Relaxed point defects in AuAgAl2O4 (R-3m)

Each is one defect in a periodic cell, named by the atoms that it adds and removes. Nearby atoms may have rearranged, and its site needn't be the most stable one. Unless it was free, the lattice is the bulk crystal's, which may come from another functional.

Au in place of one O atom (Ag12Al24Au13O47, charge +1), relaxed in r2SCAN:
96
Lattice="8.6703 5.0058 0 0 10.0116 0 0 3.3372 12.2448" pbc="T T T"
Au 1.443 2.519 0.023
Au 7.201 7.531 0.027
Au 8.656 10.059 0.048
O 8.648 15.137 2.045
O 1.419 2.547 2.107
O 2.897 5.022 2.078
O 5.765 5.04 2.075
O 1.381 7.51 2.149
O 4.303 7.533 2.087
O 7.206 7.564 2.11
O 2.853 10.035 2.079
O 5.704 10.007 2.057
O 4.315 12.54 2.074
O 7.238 12.529 2.125
O 8.646 10.101 2.186
Al 7.082 10.809 2.938
Al 8.66 13.532 2.864
Al 2.889 3.356 3.025
Al 1.512 5.824 3.015
Al 4.334 5.863 3.023
Al 7.191 5.91 3.033
Al 2.864 8.373 3.05
Al 5.731 8.354 3.041
Al 1.434 10.91 3.044
Al 4.278 10.867 3.019
Al 5.752 13.384 3.033
Al 8.648 8.383 3.08
O 1.457 4.184 3.971
O 4.326 4.195 3.985
O 2.898 6.693 3.978
O 5.754 6.703 3.985
O 8.65 6.711 4.002
O 1.422 9.249 3.959
O 4.303 9.2 3.99
O 7.165 9.194 3.988
O 2.875 11.704 3.985
O 5.71 11.694 3.956
O 7.194 14.265 3.952
Au 8.386 11.973 4.749
Ag 1.668 3.745 6.054
Ag 3.093 6.678 6.091
Ag 5.854 6.665 6.091
Ag 1.421 9.042 6.107
Ag 4.403 9.14 6.099
Ag 7.28 9.169 6.116
Ag 2.986 11.476 6.091
Ag 0.004 11.591 6.105
Ag 5.856 11.649 6.114
Ag 4.405 14.147 6.097
Ag 7.242 14.162 6.116
Ag 0.677 5.933 6.727
O 1.446 4.176 8.244
O 2.867 6.664 8.233
O 5.777 6.673 8.189
O 1.429 9.15 8.235
O 4.33 9.165 8.203
O 7.238 9.196 8.245
O 2.892 11.665 8.19
O 5.793 11.67 8.236
O 4.339 14.172 8.2
O 7.229 14.17 8.232
O 8.669 16.685 8.2
O 8.638 11.709 8.477
Al 2.899 4.993 9.183
Al 4.33 7.501 9.158
Al 7.217 7.506 9.15
Al 2.88 10.005 9.155
Al 5.768 10.005 9.177
Al 1.448 12.505 9.156
Al 4.332 12.501 9.151
Al 7.202 12.527 9.243
Al 5.781 15.018 9.151
Al 8.666 15.019 9.177
Al 1.435 7.525 9.272
Al 8.645 10.009 9.317
O 4.345 5.833 10.097
O 2.899 8.346 10.12
O 5.769 8.328 10.099
O 8.667 8.316 10.118
O 4.319 10.836 10.102
O 1.447 10.853 10.093
O 2.897 13.329 10.101
O 5.76 13.357 10.113
O 7.215 15.864 10.09
O 1.48 5.813 10.186
O 7.168 10.822 10.2
O 8.658 13.405 10.198
Au 4.322 5.853 12.206
Au 2.887 8.359 12.217
Au 5.766 8.355 12.207
Au 8.656 8.365 12.197
Au 1.432 10.859 12.223
Au 4.314 10.857 12.215
Au 2.874 13.353 12.211
Au 5.75 13.361 12.199
Au 7.205 15.872 12.212

Au in place of one O atom (Ag12Al24Au13O47, charge -1), loosely relaxed in r2SCAN:
96
Lattice="8.6703 5.0058 0 0 10.0116 0 0 3.3372 12.2448" pbc="T T T"
Au 0 4.955 0.04
Au 7.207 7.45 0.05
Au 1.462 2.447 0.051
O 8.664 15.025 2.024
O 1.446 2.455 2.115
O 2.91 4.924 2.088
O 5.749 4.974 2.06
O 1.425 7.428 2.062
O 4.337 7.467 2.076
O 7.221 7.463 2.116
O 5.758 9.936 2.091
O 8.667 9.934 2.113
O 2.917 9.981 2.054
O 7.236 12.436 2.067
O 4.332 12.469 2.087
Al 8.667 13.374 2.927
Al 1.5 5.746 2.958
Al 4.341 5.792 3.035
Al 7.213 5.801 3.01
Al 2.886 8.294 3.01
Al 1.452 10.805 3.007
Al 4.326 10.798 3.038
Al 7.17 10.755 2.969
Al 5.78 13.302 3.019
Al -0.001 3.274 3.083
Al 2.908 3.27 3.055
Al 5.761 8.279 3.053
O 2.927 6.633 3.937
O 1.458 9.159 3.852
O 7.208 14.167 3.865
O 1.477 4.065 3.993
O 4.34 4.129 3.991
O 5.768 6.621 3.987
O 8.669 6.611 3.989
O 4.326 9.133 3.987
O 7.192 9.074 3.996
O 2.897 11.622 3.988
O 5.744 11.637 3.954
Au 8.668 11.579 4.713
Ag 1.617 9.466 6.009
Ag 7.06 14.467 6.017
Ag 0.002 1.727 6.099
Ag 4.288 4.245 6.107
Ag 1.406 4.278 6.124
Ag 2.699 6.786 6.11
Ag 5.684 6.785 6.093
Ag 4.377 9.246 6.104
Ag 7.266 9.279 6.124
Ag 2.983 11.79 6.095
Ag 5.958 11.778 6.114
Ag 0.008 7.672 6.883
O 5.773 6.643 8.196
O 4.326 9.141 8.216
O 0.001 11.658 8.204
O 2.9 11.652 8.197
O 4.346 14.147 8.218
O 1.446 4.15 8.255
O 2.871 6.636 8.291
O 1.438 9.128 8.314
O 7.227 9.156 8.251
O 5.803 11.642 8.278
O 7.233 14.133 8.304
O 0 6.569 8.602
Al 7.217 7.475 9.147
Al 1.456 12.483 9.148
Al 2.905 4.965 9.19
Al 4.331 7.462 9.165
Al 0.002 9.986 9.199
Al 2.88 9.973 9.168
Al 5.767 9.968 9.186
Al 4.342 12.47 9.163
Al 5.793 14.978 9.169
Al 0.001 4.929 9.279
Al 1.465 7.449 9.337
Al 7.21 12.453 9.337
O 0 3.27 10.118
O 4.37 5.793 10.114
O 5.769 8.287 10.098
O 1.453 10.846 10.102
O 4.309 10.801 10.108
O 2.906 13.294 10.102
O 7.223 15.848 10.102
O 1.523 5.739 10.243
O 2.92 8.313 10.157
O 0 8.364 10.226
O 7.147 10.744 10.239
O 5.757 13.314 10.154
Au 2.907 8.3 12.24
Au 5.763 8.298 12.202
Au 1.443 10.811 12.198
Au 4.326 10.808 12.213
Au 2.908 13.308 12.201
Au 5.765 13.306 12.241
Au 4.346 15.811 12.222
Au 7.227 15.814 12.201
Au 8.668 18.313 12.195
